Relaxed structures from a DFT study of interstitial C at the Σ3 (111)[1-10] symmetric tilt grain boundary in bcc Mo; one C atom per 0.17 nm² of boundary, pulled along its normal at 0 K with the lateral lattice held, 30-site bicrystal 4.5 Å across at its narrowest with boundaries 14 Å apart

They can include metastable forms, forms that only their symmetry keeps from distorting, and reference structures, such as a clean host or a free molecule. Many lattices were held, and may come from another functional. Learned potentials proposed many of the starting structures, and made any amorphous part.

A periodic cell (2 C and 30 Mo atoms), relaxed in r2SCAN with the lattice held, which leaves a compressive stress of 5.4 GPa along z:
32
Lattice="4.4621 0 0 2.2311 3.8643 0 0 0 27.8502" pbc="T T T"
Mo 3.345 2.075 0.013
C 5.576 2.282 0.014
Mo 1.114 0.615 1.302
Mo 5.576 3.224 1.907
Mo 3.345 1.931 2.922
Mo 1.114 0.651 3.847
Mo 5.576 3.229 4.723
Mo 3.345 1.933 5.62
Mo 1.114 0.647 6.528
Mo 5.576 3.22 7.425
Mo 3.345 1.934 8.333
Mo 1.114 0.638 9.229
Mo 5.576 3.216 10.106
Mo 3.345 1.936 11.031
Mo 1.114 0.643 12.045
Mo 5.576 3.252 12.65
C 1.113 1.585 13.939
Mo 3.345 1.792 13.938
Mo 5.575 3.253 15.227
Mo 1.113 0.644 15.833
Mo 3.344 1.937 16.847
Mo 5.576 3.216 17.772
Mo 1.113 0.639 18.648
Mo 3.345 1.935 19.544
Mo 5.576 3.221 20.452
Mo 1.114 0.647 21.35
Mo 3.345 1.933 22.258
Mo 5.576 3.23 23.154
Mo 1.114 0.652 24.031
Mo 3.345 1.932 24.956
Mo 5.576 3.225 25.97
Mo 1.114 0.615 26.575

A periodic cell (2 C and 30 Mo atoms), relaxed in r2SCAN with the lattice held, which leaves a tensile stress of 6.6 GPa along z:
32
Lattice="4.4621 0 0 2.2311 3.8643 0 0 0 28.6857" pbc="T T T"
Mo 3.345 2.114 0.014
C 5.576 2.284 0.013
Mo 1.114 0.621 1.334
Mo 5.576 3.215 1.964
Mo 3.345 1.929 3.019
Mo 1.114 0.647 3.951
Mo 5.576 3.225 4.871
Mo 3.345 1.93 5.787
Mo 1.114 0.643 6.722
Mo 5.576 3.218 7.648
Mo 3.345 1.931 8.582
Mo 1.114 0.636 9.498
Mo 5.576 3.214 10.419
Mo 3.345 1.932 11.35
Mo 1.114 0.646 12.406
Mo 5.576 3.24 13.035
C 1.114 1.578 14.356
Mo 3.345 1.747 14.356
Mo 5.576 3.24 15.678
Mo 1.114 0.646 16.306
Mo 3.345 1.932 17.362
Mo 5.576 3.214 18.294
Mo 1.114 0.636 19.214
Mo 3.345 1.932 20.13
Mo 5.576 3.218 21.065
Mo 1.114 0.643 21.991
Mo 3.345 1.93 22.925
Mo 5.576 3.226 23.841
Mo 1.114 0.647 24.762
Mo 3.345 1.93 25.693
Mo 5.576 3.215 26.749
Mo 1.114 0.621 27.377

A periodic cell (2 C and 30 Mo atoms), relaxed in r2SCAN with the lattice held, which leaves a tensile stress of 16.0 GPa along z:
32
Lattice="4.4621 0 0 2.2311 3.8643 0 0 0 29.5212" pbc="T T T"
Mo 3.346 2.165 0.011
C 5.577 2.289 0.011
Mo 1.115 0.636 1.364
Mo 5.577 3.219 2.018
Mo 3.346 1.936 3.114
Mo 1.115 0.655 4.055
Mo 5.577 3.231 5.017
Mo 3.346 1.939 5.952
Mo 1.115 0.649 6.918
Mo 5.577 3.227 7.865
Mo 3.346 1.938 8.831
Mo 1.115 0.645 9.767
Mo 5.577 3.222 10.729
Mo 3.346 1.941 11.67
Mo 1.115 0.658 12.765
Mo 5.577 3.242 13.419
C 1.115 1.588 14.772
Mo 3.346 1.712 14.771
Mo 5.577 3.241 16.125
Mo 1.115 0.658 16.778
Mo 3.346 1.941 17.875
Mo 5.577 3.222 18.815
Mo 1.115 0.645 19.778
Mo 3.346 1.938 20.713
Mo 5.577 3.227 21.679
Mo 1.115 0.649 22.626
Mo 3.346 1.939 23.592
Mo 5.577 3.231 24.527
Mo 1.115 0.655 25.489
Mo 3.346 1.936 26.43
Mo 5.577 3.219 27.526
Mo 1.115 0.635 28.179

A periodic cell (2 C and 30 Mo atoms), relaxed in r2SCAN with the lattice held, which leaves a tensile stress of 23.2 GPa along z:
32
Lattice="4.4621 0 0 2.2311 3.8643 0 0 0 30.3567" pbc="T T T"
Mo 3.348 2.213 0.01
C 5.579 2.28 0.01
Mo 1.117 0.642 1.396
Mo 5.579 3.22 2.079
Mo 3.348 1.935 3.206
Mo 1.117 0.659 4.164
Mo 5.58 3.232 5.161
Mo 3.349 1.943 6.117
Mo 1.117 0.65 7.117
Mo 5.58 3.231 8.08
Mo 3.349 1.939 9.081
Mo 1.118 0.649 10.037
Mo 5.58 3.222 11.034
Mo 3.349 1.946 11.991
Mo 1.117 0.661 13.118
Mo 5.579 3.238 13.801
C 1.117 1.599 15.187
Mo 3.348 1.667 15.188
Mo 5.579 3.237 16.573
Mo 1.117 0.66 17.257
Mo 3.348 1.945 18.384
Mo 5.579 3.221 19.341
Mo 1.117 0.648 20.338
Mo 3.348 1.937 21.295
Mo 5.579 3.23 22.295
Mo 1.117 0.649 23.258
Mo 3.348 1.942 24.259
Mo 5.579 3.231 25.215
Mo 1.117 0.658 26.212
Mo 3.348 1.935 27.17
Mo 5.579 3.22 28.296
Mo 1.117 0.643 28.98

A periodic cell (2 C and 30 Mo atoms), relaxed in r2SCAN with the lattice held, which leaves a tensile stress of 28.4 GPa along z:
32
Lattice="4.4621 0 0 2.2311 3.8643 0 0 0 31.1922" pbc="T T T"
Mo 3.352 2.265 0.007
C 5.582 2.252 0.006
Mo 1.121 0.642 1.431
Mo 5.583 3.219 2.155
Mo 3.352 1.925 3.298
Mo 1.121 0.658 4.281
Mo 5.583 3.226 5.301
Mo 3.352 1.94 6.286
Mo 1.121 0.646 7.313
Mo 5.583 3.23 8.296
Mo 3.352 1.935 9.323
Mo 1.121 0.649 10.308
Mo 5.583 3.219 11.328
Mo 3.352 1.951 12.311
Mo 1.121 0.657 13.455
Mo 5.583 3.235 14.178
C 1.121 1.624 15.602
Mo 3.352 1.61 15.603
Mo 5.582 3.233 17.027
Mo 1.12 0.656 17.751
Mo 3.351 1.95 18.895
Mo 5.582 3.217 19.877
Mo 1.119 0.648 20.898
Mo 3.351 1.934 21.882
Mo 5.582 3.229 22.91
Mo 1.12 0.645 23.892
Mo 3.35 1.94 24.919
Mo 5.582 3.226 25.904
Mo 1.119 0.657 26.925
Mo 3.351 1.924 27.907
Mo 5.581 3.218 29.051
Mo 1.12 0.642 29.774

A periodic cell (2 C and 30 Mo atoms), relaxed in r2SCAN with the lattice held, which leaves a tensile stress of 31.8 GPa along z:
32
Lattice="4.4621 0 0 2.2311 3.8643 0 0 0 32.0277" pbc="T T T"
C 5.581 2.191 0.002
Mo 3.351 2.34 0.002
Mo 1.119 0.641 1.473
Mo 5.582 3.231 2.276
Mo 3.35 1.908 3.403
Mo 1.119 0.657 4.418
Mo 5.581 3.219 5.439
Mo 3.351 1.941 6.467
Mo 1.12 0.643 7.5
Mo 5.582 3.23 8.518
Mo 3.351 1.932 9.55
Mo 1.12 0.654 10.579
Mo 5.582 3.216 11.599
Mo 3.351 1.966 12.615
Mo 1.119 0.642 13.74
Mo 5.582 3.232 14.545
Mo 3.35 1.535 16.015
C 1.12 1.684 16.018
Mo 5.582 3.235 17.487
Mo 1.12 0.645 18.289
Mo 3.351 1.968 19.416
Mo 5.582 3.219 20.432
Mo 1.12 0.656 21.453
Mo 3.351 1.935 22.481
Mo 5.582 3.232 23.514
Mo 1.12 0.645 24.531
Mo 3.351 1.942 25.564
Mo 5.582 3.221 26.592
Mo 1.12 0.658 27.613
Mo 3.351 1.909 28.628
Mo 5.582 3.232 29.756
Mo 1.119 0.642 30.558

A periodic cell (2 C and 30 Mo atoms), relaxed in r2SCAN with the lattice held, which leaves a tensile stress of 32.8 GPa along z:
32
Lattice="4.4621 0 0 2.2311 3.8643 0 0 0 32.8632" pbc="T T T"
C 5.584 2.027 0.3
Mo 1.127 0.368 1.565
Mo 5.589 2.935 2.331
Mo 3.358 1.649 3.634
Mo 1.126 0.38 4.573
Mo 5.588 2.963 5.659
Mo 3.356 1.665 6.658
Mo 1.125 0.37 7.718
Mo 5.586 2.961 8.737
Mo 3.355 1.657 9.774
Mo 1.124 0.394 10.818
Mo 5.585 2.935 11.825
Mo 3.354 1.713 12.892
Mo 1.123 0.345 13.875
Mo 5.583 3.042 14.984
Mo 3.351 1.489 16.205
C 1.121 1.841 16.73
Mo 5.582 3.5 17.996
Mo 1.119 0.932 18.761
Mo 3.35 2.219 20.064
Mo 5.58 3.488 21.004
Mo 1.118 0.905 22.09
Mo 3.348 2.203 23.088
Mo 5.579 3.498 24.148
Mo 1.116 0.907 25.167
Mo 3.347 2.211 26.204
Mo 5.578 3.475 27.249
Mo 1.115 0.934 28.255
Mo 3.346 2.156 29.323
Mo 5.577 3.525 30.305
Mo 1.114 0.828 31.416
Mo 3.343 2.381 32.634

A periodic cell (2 C and 30 Mo atoms), relaxed in r2SCAN with the lattice held, which leaves a tensile stress of 35.2 GPa along z:
32
Lattice="4.4621 0 0 2.2311 3.8643 0 0 0 33.6987" pbc="T T T"
C 1.359 2.076 0.532
Mo 0.747 0.131 1.522
Mo 5.119 2.735 2.472
Mo 2.899 1.418 3.77
Mo 0.648 0.158 4.704
Mo 5.134 2.726 5.817
Mo 2.895 1.441 6.824
Mo 0.666 0.145 7.907
Mo 5.126 2.729 8.956
Mo 2.902 1.436 10.004
Mo 0.664 0.153 11.088
Mo 5.126 2.722 12.093
Mo 2.899 1.457 13.207
Mo 0.683 0.139 14.139
Mo 5.126 2.737 15.442
Mo 2.875 1.357 16.389
C 5.345 1.799 17.381
Mo 5.957 3.744 18.372
Mo 1.585 1.139 19.321
Mo 3.806 2.455 20.62
Mo 6.057 3.715 21.553
Mo 1.571 1.147 22.667
Mo 3.809 2.432 23.672
Mo 6.038 3.729 24.756
Mo 1.578 1.144 25.805
Mo 3.802 2.438 26.853
Mo 6.039 3.72 27.937
Mo 1.578 1.151 28.942
Mo 3.805 2.416 30.056
Mo 6.022 3.735 30.988
Mo 1.578 1.137 32.291
Mo 3.829 2.517 33.238

A periodic cell (2 C and 30 Mo atoms), relaxed in r2SCAN with the lattice held, which leaves a tensile stress of 37.7 GPa along z:
32
Lattice="4.4621 0 0 2.2311 3.8643 0 0 0 34.5342" pbc="T T T"
C 1.35 2.065 0.547
Mo 0.767 0.113 1.567
Mo 5.144 2.721 2.497
Mo 2.901 1.411 3.9
Mo 0.654 0.147 4.836
Mo 5.137 2.718 5.984
Mo 2.901 1.432 7.003
Mo 0.67 0.138 8.112
Mo 5.13 2.721 9.181
Mo 2.906 1.429 10.25
Mo 0.67 0.144 11.358
Mo 5.13 2.716 12.377
Mo 2.904 1.448 13.525
Mo 0.688 0.134 14.462
Mo 5.123 2.711 15.864
Mo 2.877 1.334 16.794
C 5.359 1.806 17.816
Mo 5.942 3.758 18.836
Mo 1.566 1.149 19.765
Mo 3.808 2.46 21.17
Mo 6.054 3.724 22.106
Mo 1.572 1.152 23.254
Mo 3.808 2.44 24.273
Mo 6.039 3.734 25.382
Mo 1.578 1.15 26.45
Mo 3.803 2.443 27.519
Mo 6.039 3.728 28.627
Mo 1.579 1.156 29.647
Mo 3.804 2.424 30.794
Mo 6.022 3.738 31.732
Mo 1.586 1.159 33.127
Mo 3.834 2.537 34.061

A periodic cell (2 C and 30 Mo atoms), relaxed in r2SCAN with the lattice held, which leaves a tensile stress of 38.7 GPa along z:
32
Lattice="4.4621 0 0 2.2311 3.8643 0 0 0 34.952" pbc="T T T"
C 1.346 2.067 0.56
Mo 0.779 0.114 1.595
Mo 5.158 2.723 2.513
Mo 2.896 1.415 3.975
Mo 0.652 0.149 4.913
Mo 5.132 2.723 6.078
Mo 2.897 1.434 7.1
Mo 0.665 0.141 8.22
Mo 5.127 2.722 9.296
Mo 2.9 1.431 10.373
Mo 0.664 0.144 11.492
Mo 5.124 2.717 12.516
Mo 2.9 1.446 13.68
Mo 0.682 0.135 14.618
Mo 5.113 2.698 16.081
Mo 2.87 1.321 16.998
C 5.356 1.806 18.033
Mo 5.924 3.76 19.067
Mo 1.545 1.15 19.984
Mo 3.805 2.457 21.45
Mo 6.048 3.723 22.387
Mo 1.569 1.148 23.55
Mo 3.803 2.437 24.574
Mo 6.036 3.73 25.693
Mo 1.573 1.148 26.77
Mo 3.801 2.439 27.845
Mo 6.035 3.726 28.966
Mo 1.576 1.151 29.987
Mo 3.799 2.423 31.153
Mo 6.02 3.732 32.088
Mo 1.589 1.179 33.564
Mo 3.829 2.553 34.476

A periodic cell (2 C and 30 Mo atoms), relaxed in PBEsol with the lattice held, which leaves a compressive stress of 5.7 GPa along z:
32
Lattice="4.4291 0 0 2.2146 3.8357 0 0 0 27.6444" pbc="T T T"
Mo 3.319 2.04 0.004
C 5.534 2.265 0.005
Mo 1.105 0.607 1.286
Mo 5.534 3.201 1.885
Mo 3.32 1.915 2.89
Mo 1.105 0.644 3.813
Mo 5.534 3.203 4.677
Mo 3.32 1.915 5.572
Mo 1.105 0.638 6.469
Mo 5.534 3.193 7.363
Mo 3.32 1.916 8.259
Mo 1.105 0.628 9.155
Mo 5.534 3.187 10.019
Mo 3.32 1.916 10.942
Mo 1.105 0.629 11.946
Mo 5.535 3.223 12.546
C 1.105 1.565 13.827
Mo 3.32 1.79 13.826
Mo 5.534 3.223 15.108
Mo 1.105 0.629 15.707
Mo 3.32 1.916 16.712
Mo 5.534 3.187 17.635
Mo 1.105 0.627 18.499
Mo 3.32 1.915 19.395
Mo 5.534 3.192 20.291
Mo 1.105 0.637 21.185
Mo 3.32 1.914 22.082
Mo 5.534 3.202 22.977
Mo 1.105 0.643 23.841
Mo 3.319 1.913 24.764
Mo 5.534 3.201 25.769
Mo 1.105 0.607 26.368

A periodic cell (2 C and 30 Mo atoms), relaxed in PBEsol with the lattice held, which leaves a tensile stress of 6.8 GPa along z:
32
Lattice="4.4291 0 0 2.2146 3.8357 0 0 0 28.4737" pbc="T T T"
Mo 3.313 2.074 0.005
C 5.528 2.271 0.005
Mo 1.099 0.616 1.317
Mo 5.528 3.195 1.94
Mo 3.313 1.916 2.985
Mo 1.098 0.642 3.916
Mo 5.528 3.203 4.823
Mo 3.313 1.915 5.74
Mo 1.099 0.639 6.662
Mo 5.528 3.194 7.585
Mo 3.313 1.918 8.507
Mo 1.098 0.63 9.424
Mo 5.527 3.19 10.332
Mo 3.313 1.917 11.262
Mo 1.098 0.638 12.308
Mo 5.527 3.217 12.93
C 1.098 1.562 14.242
Mo 3.312 1.759 14.242
Mo 5.527 3.217 15.554
Mo 1.098 0.638 16.176
Mo 3.313 1.917 17.222
Mo 5.527 3.191 18.152
Mo 1.098 0.63 19.06
Mo 3.313 1.919 19.977
Mo 5.527 3.195 20.899
Mo 1.098 0.64 21.822
Mo 3.313 1.916 22.744
Mo 5.528 3.204 23.661
Mo 1.098 0.643 24.568
Mo 3.313 1.916 25.499
Mo 5.528 3.196 26.545
Mo 1.098 0.616 27.167

A periodic cell (2 C and 30 Mo atoms), relaxed in PBEsol with the lattice held, which leaves a tensile stress of 16.5 GPa along z:
32
Lattice="4.4291 0 0 2.2146 3.8357 0 0 0 29.303" pbc="T T T"
Mo 3.311 2.11 0.008
C 5.525 2.272 0.008
Mo 1.096 0.622 1.35
Mo 5.525 3.189 1.996
Mo 3.311 1.915 3.082
Mo 1.096 0.64 4.023
Mo 5.525 3.201 4.973
Mo 3.311 1.914 5.906
Mo 1.096 0.637 6.863
Mo 5.525 3.193 7.805
Mo 3.311 1.916 8.762
Mo 1.096 0.629 9.695
Mo 5.525 3.19 10.645
Mo 3.311 1.915 11.586
Mo 1.096 0.641 12.672
Mo 5.525 3.208 13.318
C 1.096 1.559 14.66
Mo 3.311 1.72 14.66
Mo 5.526 3.208 16.002
Mo 1.097 0.641 16.648
Mo 3.311 1.916 17.733
Mo 5.526 3.19 18.674
Mo 1.096 0.63 19.624
Mo 3.311 1.916 20.558
Mo 5.526 3.193 21.514
Mo 1.096 0.637 22.456
Mo 3.311 1.914 23.413
Mo 5.525 3.201 24.347
Mo 1.096 0.641 25.296
Mo 3.311 1.915 26.238
Mo 5.525 3.189 27.323
Mo 1.096 0.622 27.969

A periodic cell (2 C and 30 Mo atoms), relaxed in PBEsol with the lattice held, which leaves a tensile stress of 24.0 GPa along z:
32
Lattice="4.4291 0 0 2.2146 3.8357 0 0 0 30.1324" pbc="T T T"
Mo 3.309 2.143 0.002
C 5.524 2.264 0.002
Mo 1.095 0.624 1.374
Mo 5.524 3.183 2.045
Mo 3.31 1.91 3.166
Mo 1.095 0.637 4.123
Mo 5.524 3.197 5.111
Mo 3.31 1.912 6.062
Mo 1.095 0.633 7.059
Mo 5.524 3.191 8.012
Mo 3.31 1.912 9.008
Mo 1.096 0.627 9.96
Mo 5.525 3.186 10.947
Mo 3.31 1.914 11.904
Mo 1.095 0.64 13.025
Mo 5.524 3.199 13.696
C 1.095 1.56 15.068
Mo 3.309 1.681 15.067
Mo 5.524 3.2 16.44
Mo 1.095 0.641 17.11
Mo 3.31 1.914 18.232
Mo 5.524 3.186 19.188
Mo 1.095 0.627 20.177
Mo 3.31 1.912 21.128
Mo 5.524 3.191 22.125
Mo 1.095 0.633 23.077
Mo 3.31 1.912 24.074
Mo 5.525 3.197 25.025
Mo 1.095 0.638 26.014
Mo 3.31 1.91 26.97
Mo 5.524 3.183 28.092
Mo 1.095 0.624 28.762

A periodic cell (2 C and 30 Mo atoms), relaxed in PBEsol with the lattice held, which leaves a tensile stress of 29.9 GPa along z:
32
Lattice="4.4291 0 0 2.2146 3.8357 0 0 0 30.9617" pbc="T T T"
Mo 3.313 2.179 -0.001
C 5.528 2.257 -0.002
Mo 1.099 0.631 1.401
Mo 5.528 3.185 2.096
Mo 3.313 1.911 3.253
Mo 1.098 0.642 4.226
Mo 5.528 3.198 5.25
Mo 3.313 1.915 6.222
Mo 1.098 0.634 7.256
Mo 5.527 3.193 8.222
Mo 3.313 1.912 9.256
Mo 1.098 0.629 10.227
Mo 5.527 3.185 11.251
Mo 3.313 1.916 12.224
Mo 1.099 0.642 13.381
Mo 5.528 3.196 14.077
C 1.099 1.57 15.48
Mo 3.314 1.648 15.48
Mo 5.528 3.197 16.881
Mo 1.099 0.642 17.576
Mo 3.314 1.916 18.734
Mo 5.528 3.185 19.707
Mo 1.099 0.629 20.732
Mo 3.314 1.912 21.702
Mo 5.528 3.193 22.737
Mo 1.099 0.634 23.703
Mo 3.313 1.915 24.737
Mo 5.528 3.198 25.707
Mo 1.099 0.641 26.732
Mo 3.313 1.91 27.705
Mo 5.528 3.185 28.863
Mo 1.099 0.63 29.558

A periodic cell (2 C and 30 Mo atoms), relaxed in PBEsol with the lattice held, which leaves a tensile stress of 34.1 GPa along z:
32
Lattice="4.4291 0 0 2.2146 3.8357 0 0 0 31.791" pbc="T T T"
Mo 1.1 0.627 1.424
Mo 5.529 3.181 2.145
Mo 3.315 1.905 3.338
Mo 1.1 0.638 4.324
Mo 5.529 3.193 5.387
Mo 3.315 1.911 6.376
Mo 1.1 0.629 7.45
Mo 5.529 3.19 8.43
Mo 3.315 1.908 9.504
Mo 1.101 0.626 10.494
Mo 5.53 3.181 11.558
Mo 3.315 1.914 12.542
Mo 1.101 0.638 13.739
Mo 5.53 3.193 14.456
C 1.101 1.583 15.888
Mo 3.316 1.614 15.886
Mo 5.531 3.193 17.319
Mo 1.102 0.639 18.037
Mo 3.317 1.914 19.234
Mo 5.531 3.182 20.218
Mo 1.102 0.626 21.283
Mo 3.317 1.909 22.271
Mo 5.531 3.189 23.347
Mo 1.102 0.63 24.325
Mo 3.316 1.911 25.401
Mo 5.531 3.193 26.389
Mo 1.101 0.637 27.455
Mo 3.316 1.905 28.438
Mo 5.53 3.178 29.636
Mo 1.101 0.625 30.352
Mo 3.315 2.205 31.787
C 5.53 2.235 31.783

A periodic cell (2 C and 30 Mo atoms), relaxed in PBEsol with the lattice held, which leaves a tensile stress of 37.3 GPa along z:
32
Lattice="4.4291 0 0 2.2146 3.8357 0 0 0 32.6204" pbc="T T T"
Mo 3.31 2.244 0.003
Mo 1.097 0.631 1.455
Mo 5.526 3.19 2.224
Mo 3.313 1.902 3.435
Mo 1.099 0.64 4.437
Mo 5.528 3.191 5.532
Mo 3.314 1.912 6.539
Mo 1.1 0.629 7.651
Mo 5.529 3.192 8.641
Mo 3.314 1.909 9.754
Mo 1.1 0.629 10.761
Mo 5.529 3.182 11.86
Mo 3.314 1.918 12.857
Mo 1.099 0.637 14.082
Mo 5.528 3.193 14.837
C 1.098 1.608 16.3
Mo 3.313 1.572 16.301
Mo 5.527 3.193 17.763
Mo 1.098 0.635 18.516
Mo 3.311 1.915 19.744
Mo 5.526 3.178 20.74
Mo 1.096 0.624 21.842
Mo 3.31 1.903 22.844
Mo 5.525 3.184 23.962
Mo 1.095 0.623 24.949
Mo 3.31 1.902 26.067
Mo 5.524 3.184 27.068
Mo 1.095 0.628 28.175
Mo 3.31 1.893 29.167
Mo 5.524 3.168 30.408
Mo 1.095 0.612 31.148
C 5.525 2.206 32.601

A periodic cell (2 C and 30 Mo atoms), relaxed in PBEsol with the lattice held, which leaves a tensile stress of 36.9 GPa along z:
32
Lattice="4.4291 0 0 2.2146 3.8357 0 0 0 33.4497" pbc="T T T"
Mo 3.797 2.458 0.428
Mo 1.556 1.104 1.404
Mo 5.968 3.672 2.66
Mo 3.772 2.365 3.604
Mo 1.558 1.11 4.709
Mo 5.988 3.662 5.715
Mo 3.766 2.386 6.79
Mo 1.557 1.104 7.832
Mo 5.986 3.668 8.875
Mo 3.772 2.381 9.949
Mo 1.551 1.107 10.957
Mo 6.002 3.652 12.061
Mo 3.77 2.405 13.007
Mo 1.56 1.104 14.26
Mo 5.911 3.677 15.237
C 5.225 1.73 16.194
Mo 2.822 1.35 17.153
Mo 5.062 2.705 18.129
Mo 0.65 0.137 19.385
Mo 2.846 1.444 20.329
Mo 5.06 2.699 21.434
Mo 0.63 0.148 22.44
Mo 2.851 1.424 23.515
Mo 5.06 2.705 24.556
Mo 0.632 0.142 25.599
Mo 2.847 1.427 26.673
Mo 5.066 2.703 27.68
Mo 0.615 0.157 28.784
Mo 2.847 1.406 29.729
Mo 5.06 2.705 30.985
Mo 0.709 0.132 31.96
C 1.393 2.078 32.919

A periodic cell (2 C and 30 Mo atoms), relaxed in PBEsol with the lattice held, which leaves a tensile stress of 39.5 GPa along z:
32
Lattice="4.4291 0 0 2.2146 3.8357 0 0 0 34.279" pbc="T T T"
Mo 3.797 2.482 0.442
Mo 1.557 1.129 1.407
Mo 5.961 3.676 2.756
Mo 3.765 2.374 3.707
Mo 1.551 1.116 4.847
Mo 5.981 3.67 5.867
Mo 3.759 2.393 6.966
Mo 1.55 1.112 8.028
Mo 5.98 3.674 9.092
Mo 3.763 2.39 10.189
Mo 1.546 1.112 11.211
Mo 5.994 3.661 12.35
Mo 3.767 2.411 13.302
Mo 1.533 1.113 14.645
Mo 5.885 3.686 15.612
C 5.235 1.737 16.596
Mo 2.818 1.325 17.581
Mo 5.058 2.678 18.548
Mo 0.653 0.129 19.892
Mo 2.849 1.432 20.845
Mo 5.062 2.69 21.983
Mo 0.633 0.136 23.004
Mo 2.854 1.414 24.102
Mo 5.063 2.694 25.165
Mo 0.634 0.132 26.228
Mo 2.851 1.416 27.326
Mo 5.068 2.694 28.347
Mo 0.619 0.145 29.486
Mo 2.846 1.396 30.438
Mo 5.084 2.691 31.785
Mo 0.731 0.12 32.751
C 1.379 2.068 33.736

A periodic cell (2 C and 30 Mo atoms), relaxed in PBEsol with the lattice held, which leaves a tensile stress of 41.2 GPa along z:
32
Lattice="4.4291 0 0 2.2146 3.8357 0 0 0 35.1084" pbc="T T T"
Mo 3.81 2.504 0.462
Mo 1.575 1.155 1.41
Mo 5.973 3.663 2.867
Mo 3.773 2.368 3.824
Mo 1.565 1.104 4.992
Mo 5.991 3.664 6.022
Mo 3.773 2.382 7.138
Mo 1.562 1.103 8.218
Mo 5.991 3.664 9.293
Mo 3.771 2.384 10.413
Mo 1.558 1.101 11.44
Mo 6.001 3.656 12.612
Mo 3.78 2.399 13.564
Mo 1.498 1.12 15.047
Mo 5.858 3.699 15.984
C 5.237 1.743 16.995
Mo 2.806 1.301 18.005
Mo 5.038 2.649 18.946
Mo 0.641 0.149 20.422
Mo 2.84 1.442 21.376
Mo 5.048 2.708 22.545
Mo 0.622 0.147 23.574
Mo 2.839 1.429 24.691
Mo 5.051 2.708 25.771
Mo 0.62 0.148 26.847
Mo 2.84 1.427 27.967
Mo 5.052 2.71 28.992
Mo 0.609 0.154 30.165
Mo 2.829 1.413 31.113
Mo 5.121 2.687 32.619
Mo 0.757 0.105 33.549
C 1.378 2.063 34.562

A periodic cell (2 C and 30 Mo atoms), relaxed in RPBE with the lattice held, which leaves a compressive stress of 5.0 GPa along z:
32
Lattice="4.4933 0 0 2.2466 3.8913 0 0 0 28.0449" pbc="T T T"
Mo 3.366 2.082 0.01
C 5.613 2.286 0.01
Mo 1.12 0.616 1.31
Mo 5.613 3.242 1.911
Mo 3.366 1.939 2.939
Mo 1.12 0.65 3.871
Mo 5.613 3.246 4.752
Mo 3.366 1.939 5.656
Mo 1.119 0.644 6.569
Mo 5.613 3.236 7.473
Mo 3.366 1.941 8.387
Mo 1.119 0.634 9.291
Mo 5.613 3.231 10.171
Mo 3.366 1.942 11.104
Mo 1.119 0.639 12.132
Mo 5.613 3.265 12.733
C 1.119 1.595 14.033
Mo 3.366 1.799 14.032
Mo 5.613 3.265 15.332
Mo 1.119 0.639 15.933
Mo 3.366 1.942 16.961
Mo 5.613 3.231 17.894
Mo 1.119 0.634 18.775
Mo 3.366 1.941 19.678
Mo 5.612 3.236 20.592
Mo 1.119 0.645 21.496
Mo 3.366 1.94 22.41
Mo 5.613 3.246 23.313
Mo 1.12 0.65 24.194
Mo 3.366 1.939 25.126
Mo 5.613 3.242 26.154
Mo 1.119 0.616 26.755

A periodic cell (2 C and 30 Mo atoms), relaxed in RPBE with the lattice held, which leaves a tensile stress of 6.1 GPa along z:
32
Lattice="4.4933 0 0 2.2466 3.8913 0 0 0 28.8862" pbc="T T T"
Mo 3.363 2.117 0.01
C 5.61 2.288 0.01
Mo 1.117 0.621 1.342
Mo 5.61 3.233 1.965
Mo 3.364 1.937 3.037
Mo 1.118 0.646 3.976
Mo 5.611 3.243 4.902
Mo 3.365 1.936 5.825
Mo 1.118 0.642 6.766
Mo 5.612 3.233 7.698
Mo 3.366 1.938 8.639
Mo 1.119 0.632 9.562
Mo 5.613 3.229 10.489
Mo 3.366 1.938 11.427
Mo 1.119 0.643 12.498
Mo 5.613 3.255 13.122
C 1.119 1.588 14.454
Mo 3.366 1.759 14.453
Mo 5.612 3.255 15.785
Mo 1.119 0.643 16.409
Mo 3.366 1.939 17.48
Mo 5.612 3.231 18.418
Mo 1.118 0.634 19.345
Mo 3.364 1.94 20.267
Mo 5.611 3.235 21.208
Mo 1.117 0.644 22.141
Mo 3.364 1.938 23.082
Mo 5.61 3.245 24.005
Mo 1.117 0.647 24.931
Mo 3.363 1.939 25.869
Mo 5.61 3.234 26.941
Mo 1.117 0.622 27.565

A periodic cell (2 C and 30 Mo atoms), relaxed in RPBE with the lattice held, which leaves a tensile stress of 14.7 GPa along z:
32
Lattice="4.4933 0 0 2.2466 3.8913 0 0 0 29.7276" pbc="T T T"
Mo 3.369 2.152 0.007
C 5.615 2.283 0.007
Mo 1.122 0.624 1.368
Mo 5.615 3.224 2.017
Mo 3.368 1.933 3.129
Mo 1.122 0.642 4.077
Mo 5.615 3.239 5.047
Mo 3.369 1.934 5.988
Mo 1.122 0.638 6.963
Mo 5.615 3.231 7.914
Mo 3.369 1.935 8.889
Mo 1.122 0.63 9.83
Mo 5.616 3.226 10.8
Mo 3.369 1.935 11.748
Mo 1.122 0.645 12.86
Mo 5.616 3.245 13.508
C 1.123 1.585 14.87
Mo 3.369 1.717 14.87
Mo 5.616 3.245 16.232
Mo 1.122 0.644 16.88
Mo 3.369 1.935 17.992
Mo 5.616 3.226 18.94
Mo 1.122 0.63 19.91
Mo 3.369 1.934 20.851
Mo 5.616 3.231 21.826
Mo 1.122 0.637 22.777
Mo 3.369 1.934 23.753
Mo 5.616 3.238 24.694
Mo 1.122 0.642 25.664
Mo 3.369 1.933 26.612
Mo 5.615 3.224 27.724
Mo 1.122 0.624 28.372

A periodic cell (2 C and 30 Mo atoms), relaxed in RPBE with the lattice held, which leaves a tensile stress of 21.3 GPa along z:
32
Lattice="4.4933 0 0 2.2466 3.8913 0 0 0 30.5689" pbc="T T T"
Mo 3.367 2.189 0.008
C 5.614 2.276 0.007
Mo 1.12 0.627 1.399
Mo 5.613 3.221 2.074
Mo 3.366 1.931 3.222
Mo 1.119 0.643 4.186
Mo 5.612 3.239 5.194
Mo 3.366 1.937 6.153
Mo 1.119 0.639 7.168
Mo 5.613 3.235 8.131
Mo 3.366 1.936 9.145
Mo 1.12 0.634 10.105
Mo 5.614 3.229 11.113
Mo 3.367 1.94 12.076
Mo 1.121 0.65 13.225
Mo 5.614 3.244 13.899
C 1.121 1.595 15.292
Mo 3.369 1.682 15.291
Mo 5.615 3.243 16.684
Mo 1.122 0.65 17.357
Mo 3.369 1.939 18.507
Mo 5.616 3.227 19.47
Mo 1.123 0.631 20.479
Mo 3.369 1.934 21.437
Mo 5.616 3.231 22.453
Mo 1.123 0.635 23.416
Mo 3.369 1.933 24.431
Mo 5.616 3.236 25.389
Mo 1.122 0.641 26.398
Mo 3.369 1.93 27.361
Mo 5.615 3.22 28.511
Mo 1.122 0.626 29.184
